Relaxed point defects in AgInSTe (Cc)

Each is one defect in a periodic cell, named by the atoms that it adds and removes. Nearby atoms may have rearranged, and its site needn't be the most stable one. Unless it was free, the lattice is the bulk crystal's, which may come from another functional.

In in place of one S atom (Ag12In13S11Te12, charge +2, atomic moments summing to 0.6 μB), relaxed in r2SCAN:
48
Lattice="-4.2973 8.7785 -5.9752 -8.8302 4.3892 6.1483 8.7517 8.7785 -0.1155" pbc="T T T"
S -2.154 11.988 -4.514
Te 2.228 12.07 -4.538
In 2.74 16.678 -4.508
Te -2.181 7.56 -4.4
Ag 1.88 9.64 -3.147
In -2.019 10.001 -3.01
Ag -2.336 14.055 -3.006
Ag -2.314 5.133 -2.921
In 2.545 14.278 -2.832
Ag -6.706 10.037 -2.622
Te 4.262 10.019 -1.748
Te 0.031 5.589 -1.496
S -0.031 9.913 -1.5
S -4.362 14.322 -1.471
Te 0.048 14.253 -1.546
S -0.08 18.673 -1.491
Te -4.319 9.826 -1.397
Te -8.766 14.302 -1.342
S -4.203 5.433 -1.248
Ag -4.067 21.167 -0.341
In 4.571 7.723 -0.231
In 0.14 3.232 -0.033
In 0.097 11.941 0.004
Ag 4.1 12.158 0.011
Ag -4.587 12.293 0.047
Ag -0.178 16.573 -0.036
Ag -0.16 7.914 0.068
In -8.685 11.927 0.108
In -4.278 16.326 0.054
Ag -8.958 16.727 0.104
In -4.22 7.486 0.174
Te 2.278 7.603 1.419
Te -2.225 3.232 1.488
S -6.64 11.974 1.548
Te -2.249 11.969 1.531
S 2.098 11.976 1.52
S -2.223 16.398 1.472
Te -6.602 7.615 1.61
S -2.175 7.574 1.596
In 2.219 9.921 2.941
In -2.196 14.374 2.926
Ag -6.805 5.247 3.125
In -2.126 5.562 3.095
Ag -2.518 9.6 3.056
In -6.483 9.98 3.082
S -8.905 5.68 4.52
Te -0.128 9.888 4.499
S -4.476 9.978 4.581

In in place of one S atom (Ag12In13S11Te12, charge -2, atomic moments summing to 0.5 μB), relaxed in r2SCAN:
48
Lattice="-4.2973 8.7785 -5.9752 -8.8302 4.3892 6.1483 8.7517 8.7785 -0.1155" pbc="T T T"
S -2.179 11.993 -4.502
In 2.828 16.951 -4.506
Te 2.198 11.963 -4.445
Ag -2.311 14.144 -3.053
In 2.591 14.531 -3.103
Ag 2.021 9.566 -3.02
In -2.075 9.984 -3.007
Ag -2.43 5.221 -2.934
Ag -6.695 10.02 -2.537
Te 0.083 14.219 -1.619
Te -0.019 5.557 -1.546
Te 4.34 9.734 -1.518
S -0.045 9.948 -1.549
S -4.357 14.411 -1.486
S -0.116 18.688 -1.462
Te -8.739 14.253 -1.379
Te -4.245 9.937 -1.251
S -4.28 5.343 -1.216
Ag -0.323 16.517 -0.102
In 0.102 3.231 -0.005
Ag -0.246 7.942 -0.016
In 0.075 11.976 -0.034
Ag 4.127 12.006 0.019
In 4.845 7.24 0.057
In -4.237 7.451 0.063
Ag -4.545 12.458 0.098
In -4.383 16.368 0.108
Ag -8.917 16.639 0.149
In -8.607 11.914 0.159
Te 2.168 7.612 1.302
Te -6.658 7.575 1.461
S 2.071 11.898 1.503
S -2.302 16.405 1.501
Te -2.191 3.307 1.595
S -2.234 7.663 1.551
S -6.551 11.938 1.587
Te -2.211 12.068 1.587
Te -10.959 11.996 1.661
In 2.193 9.826 2.941
Ag -6.715 5.225 3.009
In -2.106 5.664 3.048
In -6.531 9.878 3.026
Ag -2.484 9.694 3.069
In -2.254 14.436 3.071
S -8.806 5.807 4.409
S -4.567 9.774 4.478
Te -0.116 9.941 4.547
Ag 0.142 12.504 5.618

In in place of one Te atom (Ag12In13S12Te11, charge +1), relaxed in r2SCAN:
48
Lattice="-4.2973 8.7785 -5.9752 -8.8302 4.3892 6.1483 8.7517 8.7785 -0.1155" pbc="T T T"
S 2.176 16.358 -4.58
S -2.173 11.958 -4.517
Ag -2.071 14.05 -3.119
In 2.101 14.243 -3.137
Ag -2.36 5.248 -2.964
Ag -6.67 9.635 -2.977
In -2.046 9.965 -2.985
Ag 1.958 9.385 -2.895
S -4.195 14.178 -1.701
S 4.255 14.308 -1.715
Te 4.375 10.038 -1.637
Te 0.039 5.565 -1.532
S 0.021 10.1 -1.544
Te -4.359 9.896 -1.437
S -8.704 10.032 -1.43
Te -0.017 14.454 -1.347
Te -4.343 18.545 -1.276
Te -8.501 14.46 -1.208
In 4.472 7.685 -0.088
Ag -0.177 7.993 -0.066
In 0.08 3.212 -0.023
In -4.275 7.489 -0.024
Ag -4.483 12.326 0.003
Ag 4.101 12.413 -0.05
In -4.212 15.984 0.03
In -8.606 11.973 0.146
In 0.153 12.074 0.084
Ag -9.099 16.844 0.104
Ag -0.223 16.911 0.088
Ag -4.615 21.041 0.052
Te -2.275 3.241 1.494
S -2.226 7.595 1.454
Te 2.15 7.697 1.455
In -6.625 16.142 1.471
Te -6.57 7.628 1.605
Te -10.953 12.019 1.648
S -6.517 11.993 1.563
Te -2.201 11.99 1.594
S 2.166 12.054 1.596
S -2.214 16.36 1.551
In -1.997 5.597 2.96
In -2.037 14.366 3.043
Ag -2.278 9.587 3.065
In -6.42 9.96 3.106
In 2.227 9.992 3.059
Ag -6.639 5.351 3.242
S -4.373 10.007 4.588
S -8.79 5.551 4.668

In in place of one Te atom (Ag12In13S12Te11, charge +3), relaxed in r2SCAN:
48
Lattice="-4.2973 8.7785 -5.9752 -8.8302 4.3892 6.1483 8.7517 8.7785 -0.1155" pbc="T T T"
S 2.271 16.366 -4.778
Te -2.12 7.616 -4.452
S -2.178 11.942 -4.535
Ag -2.364 14.029 -3.181
In -2.064 9.976 -2.981
Ag -2.376 5.298 -2.914
Ag -6.66 9.475 -2.949
Ag 1.913 9.235 -2.786
In 2.261 15.207 -2.624
Te 4.335 9.995 -1.644
Te -0.084 14.313 -1.55
S 0.028 18.656 -1.552
Te 0.006 5.548 -1.483
S -0.02 10.085 -1.536
S -4.299 14.239 -1.517
S -4.424 5.653 -1.432
Te -4.385 9.902 -1.42
Te -4.342 18.69 -1.417
Te -8.565 14.314 -1.284
In -3.812 16.305 -0.185
In 4.424 7.636 -0.116
Ag -0.166 8.001 -0.123
Ag 4.178 12.359 -0.09
In 0.072 3.173 -0.026
Ag -0.25 16.663 0.038
Ag -4.421 21.126 0.004
In -8.686 11.827 0.108
In 0.208 12.033 0.064
Ag -4.569 12.303 0.085
In -4.162 7.61 0.165
In -6.445 14.986 0.879
Te 2.125 7.665 1.438
Te -2.251 3.147 1.53
S -2.103 7.598 1.538
Te -2.182 11.99 1.52
S 2.221 12.048 1.531
Te -6.574 7.607 1.601
S -6.609 11.928 1.556
S -2.202 16.399 1.65
In -2.025 5.532 2.919
Ag -2.35 9.626 3.037
In 2.289 9.987 2.957
Ag -6.744 5.301 3.149
In -2.099 14.295 3.051
In -6.479 9.901 3.159
S -8.809 5.575 4.6
S -4.387 9.973 4.552
Ag -4.992 7.982 5.868

In in place of one Te atom (Ag12In13S12Te11, charge -3), relaxed in r2SCAN:
48
Lattice="-4.2973 8.7785 -5.9752 -8.8302 4.3892 6.1483 8.7517 8.7785 -0.1155" pbc="T T T"
S -2.25 11.973 -4.505
S 2.278 16.521 -4.483
In 2.562 14.179 -3.382
Ag 1.891 9.471 -3.055
In -2.04 9.987 -2.986
Ag -2.165 14.071 -3.024
Ag -2.312 5.224 -2.939
Ag -6.708 9.725 -2.851
Te 4.307 9.995 -1.713
S -4.249 14.344 -1.589
Te 0.159 14.342 -1.569
Te 0.096 5.528 -1.503
S -0.04 9.977 -1.475
S -4.309 5.631 -1.447
S -8.779 10.02 -1.412
Te -4.334 9.965 -1.385
Te -4.34 18.554 -1.262
In 4.635 7.668 -0.097
Ag 4.102 12.332 -0.143
Ag -0.116 16.703 -0.1
In 0.027 3.182 0.005
Ag -0.138 7.919 0.018
In 0.108 12.062 -0.036
Ag -4.534 12.438 0.032
In -4.155 7.57 0.061
In -8.608 12.01 0.104
Ag -9.085 16.721 0.122
Ag -4.594 21.022 0.052
In -4.394 16.126 0.396
Te 2.25 7.688 1.442
Te -2.316 3.286 1.527
Te -6.536 7.567 1.545
S -6.557 11.922 1.549
S 2.122 11.985 1.46
S -2.062 16.418 1.52
S -2.16 7.661 1.58
Te -2.203 12.059 1.572
In -6.918 16.111 1.586
Te -10.945 12.035 1.659
In 2.162 9.994 3.036
In -2.078 14.451 3.024
Ag -6.826 5.228 3.104
In -2.022 5.624 3.055
Ag -2.312 9.707 3.128
In -6.373 9.904 3.075
Te -4.432 5.559 4.536
S -4.397 9.929 4.619
S -8.835 5.547 4.66

In in place of one Te atom (Ag12In13S12Te11, charge +2, atomic moments summing to 0.6 μB), relaxed in r2SCAN:
48
Lattice="-4.2973 8.7785 -5.9752 -8.8302 4.3892 6.1483 8.7517 8.7785 -0.1155" pbc="T T T"
S 2.197 16.379 -4.608
S -2.179 11.992 -4.468
In 2.204 14.36 -3.101
Ag -2.319 5.25 -2.972
Ag -6.687 9.643 -2.989
In -2.04 9.96 -2.98
Ag -2.191 14.07 -3.037
Ag 1.963 9.388 -2.919
S 4.307 14.3 -1.701
Te 4.367 10.025 -1.635
S 0.034 10.091 -1.551
S -4.273 14.224 -1.572
Te 0.049 5.566 -1.518
Te -4.365 9.876 -1.457
S -8.704 9.995 -1.424
Te 0.008 14.396 -1.413
Te -4.36 18.626 -1.332
Te -8.522 14.443 -1.198
In 4.456 7.659 -0.095
Ag -0.172 7.996 -0.075
In 0.088 3.218 -0.011
In -4.265 7.502 -0.003
Ag -4.484 12.259 0.005
Ag 4.109 12.389 -0.048
In -4.125 16.159 -0.008
In -8.611 11.947 0.147
In 0.171 12.043 0.09
Ag -9.174 16.838 0.083
Ag -0.207 16.842 0.061
Ag -4.574 21.087 0.063
In -6.732 16.082 1.439
Te -2.266 3.248 1.507
S -2.211 7.591 1.453
Te 2.139 7.681 1.465
Te -6.572 7.611 1.601
S -6.519 11.981 1.558
Te -2.191 11.981 1.574
S 2.181 12.06 1.592
S -2.188 16.355 1.557
Te -10.945 12.02 1.655
In -2.021 5.606 2.973
Ag -2.305 9.578 3.033
In 2.257 9.99 3.03
In -6.431 9.952 3.102
In -2.047 14.333 3.054
Ag -6.654 5.347 3.245
S -4.373 9.984 4.582
S -8.79 5.571 4.663

In in place of one Ag atom (Ag11In13S12Te12, charge +2), relaxed in r2SCAN:
48
Lattice="-4.2973 8.7785 -5.9752 -8.8302 4.3892 6.1483 8.7517 8.7785 -0.1155" pbc="T T T"
S -2.094 11.964 -4.487
S 2.221 16.375 -4.548
In 2.35 14.349 -3.058
Ag -2.419 5.266 -3.043
Ag 2.044 9.655 -3.025
In -2.078 9.919 -3.025
Ag -6.718 9.643 -2.944
Ag -2.324 13.953 -2.949
Te 0.034 5.459 -1.597
S -4.374 5.57 -1.465
Te 4.39 9.946 -1.547
Te 0.027 14.298 -1.493
S -4.328 14.376 -1.454
S -8.743 9.945 -1.415
S -0.015 9.876 -1.438
Te -4.37 9.972 -1.449
Te -4.387 18.708 -1.392
In 4.59 7.572 -0.145
Ag 4.187 12.335 -0.062
In -4.284 7.601 -0.02
In -0.073 7.791 0.003
Ag -0.177 16.704 0.002
In 0.14 3.127 0.085
In -8.601 11.97 0.078
In 0.117 12.005 0.072
Ag -4.567 12.358 0.056
In -4.234 16.353 0.103
Ag -8.923 16.686 0.105
Ag -4.597 21.136 0.057
Te -2.22 3.251 1.541
S -2.15 7.597 1.46
S 2.174 11.997 1.476
S -2.19 16.382 1.547
Te -6.56 7.636 1.603
Te 2.254 7.629 1.573
Te -10.956 12 1.603
S -6.59 12.036 1.576
Te -2.232 12.036 1.555
Te -6.593 16.39 1.61
Ag -2.374 9.659 3.021
In -6.368 10.02 3.017
Ag -6.792 5.254 3.099
In -2.058 5.551 3.088
In 2.234 10.081 3.074
In -2.101 14.383 3.059
Te -4.425 5.548 4.56
S -8.808 5.602 4.627
S -4.414 9.927 4.557

In in place of one Ag atom (Ag11In13S12Te12, charge +1, atomic moments summing to 0.7 μB), relaxed in r2SCAN:
48
Lattice="-4.2973 8.7785 -5.9752 -8.8302 4.3892 6.1483 8.7517 8.7785 -0.1155" pbc="T T T"
S -2.126 11.988 -4.517
S 2.261 16.381 -4.54
In 2.356 14.352 -3.061
Ag -2.383 5.265 -3.013
Ag 2.055 9.644 -3.036
In -2.059 9.974 -3.025
Ag -6.706 9.645 -2.93
Ag -2.332 13.952 -2.948
Te 0.059 5.424 -1.589
S -4.368 5.552 -1.473
Te 4.391 9.932 -1.541
S 0.005 10.034 -1.542
Te 0.031 14.338 -1.498
S -4.347 14.362 -1.458
Te -4.358 9.948 -1.438
S -8.729 9.965 -1.396
In 4.598 7.566 -0.11
Ag 4.187 12.328 -0.055
In 0.129 3.118 0.026
In -4.279 7.568 0.003
In -0.114 7.872 -0.006
In 0.138 12.039 0.045
Ag -0.191 16.721 0.005
In -8.614 11.964 0.125
Ag -4.567 12.346 0.058
In -4.236 16.355 0.074
Ag -8.925 16.697 0.108
Ag -4.587 21.114 0.05
Te -2.212 3.243 1.537
S -2.253 7.56 1.549
Te -2.216 12.03 1.545
S 2.179 11.996 1.486
S -2.209 16.382 1.538
Te -6.574 7.621 1.579
Te 2.314 7.614 1.576
Te -10.967 12.017 1.644
S -6.579 12.01 1.591
Te -6.581 16.399 1.594
Ag -2.376 9.652 3.02
In -6.386 9.98 3.034
In 2.27 10.044 3.046
In -2.118 14.377 3.046
Ag -6.791 5.258 3.101
In -2.106 5.542 3.105
Te -0.065 9.924 4.548
Te -4.452 5.528 4.608
S -8.825 5.554 4.606
S -4.414 9.939 4.561

One Ag vacancy (Ag23In24S24Te24, charge -1), relaxed in r2SCAN:
95
Lattice="-13.2061 0 6.2061 0.1571 8.7785 -12.0658 0.1571 -8.7785 -12.0658" pbc="T T T"
Ag -2.083 0.865 -21.073
S -4.133 1.192 -19.551
Ag 0.06 3.566 -18.102
In -8.381 -1.202 -17.983
Ag -4.297 -0.849 -18.033
S -1.969 3.219 -16.556
S -6.35 -1.171 -16.504
Te -1.959 -1.125 -16.526
Te -6.343 3.251 -16.482
Te -10.716 -1.122 -16.428
Ag -2.146 5.264 -15.056
Ag -2.023 -3.494 -14.96
In -6.198 -3.174 -14.975
Ag -6.528 0.859 -14.973
In -1.797 1.224 -15.012
In -10.618 1.25 -14.944
S 0.174 -7.573 -13.573
S -4.167 -3.198 -13.512
Te -4.164 1.126 -13.503
S -8.588 1.191 -13.457
S -4.198 5.572 -13.528
S -12.948 -3.196 -13.403
Te -8.556 -3.234 -13.445
Te -12.94 1.159 -13.37
Ag -0.016 7.938 -12.073
In -8.48 -5.591 -11.951
Ag -4.369 -5.23 -12
In -4.004 -1.203 -11.963
In -8.466 3.212 -11.957
Ag -4.369 3.515 -12.029
In -12.829 -1.196 -11.866
Ag -8.767 -0.852 -11.937
S -1.957 -1.211 -10.575
S -6.434 -5.555 -10.488
Te -2.036 -5.53 -10.498
Te -6.386 -1.127 -10.471
S -6.423 3.226 -10.492
Te -2.018 3.226 -10.53
Te -6.421 7.643 -10.466
S -2.055 7.615 -10.533
Te -10.807 -5.512 -10.38
S -10.799 -1.176 -10.397
Te -10.797 3.25 -10.394
Ag -2.225 0.783 -9.066
In -6.313 -7.555 -8.97
Ag -6.621 -3.51 -8.981
In -1.946 -3.15 -9.04
In -6.298 1.218 -8.964
Ag -6.615 5.252 -8.964
In -1.917 5.585 -9.041
Ag -11.035 0.863 -8.874
In -10.701 5.61 -8.912
In -10.744 -3.173 -8.842
S 0.093 -3.196 -7.562
Te -4.271 -3.245 -7.475
S -4.248 1.194 -7.505
Te -4.253 5.541 -7.479
Te -8.642 -7.619 -7.407
S -8.653 -3.197 -7.441
Te -8.635 1.138 -7.424
S -8.664 5.575 -7.438
S -13.028 1.108 -7.332
Te -13.014 5.533 -7.341
Te -12.977 -3.077 -7.18
In -4.158 -5.585 -5.958
Ag -4.48 -0.847 -5.999
In -4.141 3.191 -5.969
Ag -0.099 3.532 -6.04
In -12.931 -5.531 -5.886
Ag -8.864 -5.218 -5.912
In -8.592 -1.209 -5.888
In -12.895 3.126 -5.907
Ag -8.863 3.519 -5.936
Te -11.051 -1.052 -4.587
S -6.522 -1.165 -4.454
Te -2.122 -1.13 -4.497
S -2.122 3.253 -4.468
S -10.908 -5.52 -4.376
S -10.893 3.228 -4.386
Te -6.495 3.263 -4.436
Ag -11.093 -3.338 -3.002
In -2.001 1.22 -2.993
In -6.391 -3.162 -2.933
Ag -6.709 0.872 -2.937
In -10.766 1.16 -2.932
Ag -11.069 5.255 -2.876
Te -8.759 -3.226 -1.424
S -8.752 1.183 -1.408
Te -4.342 1.156 -1.447
Te -13.091 1.158 -1.342
In -4.238 -1.197 0.05
In -12.996 -1.195 0.149
Ag -8.933 -0.859 0.099
S -10.971 -1.162 1.644
Ag -11.15 0.871 3.166
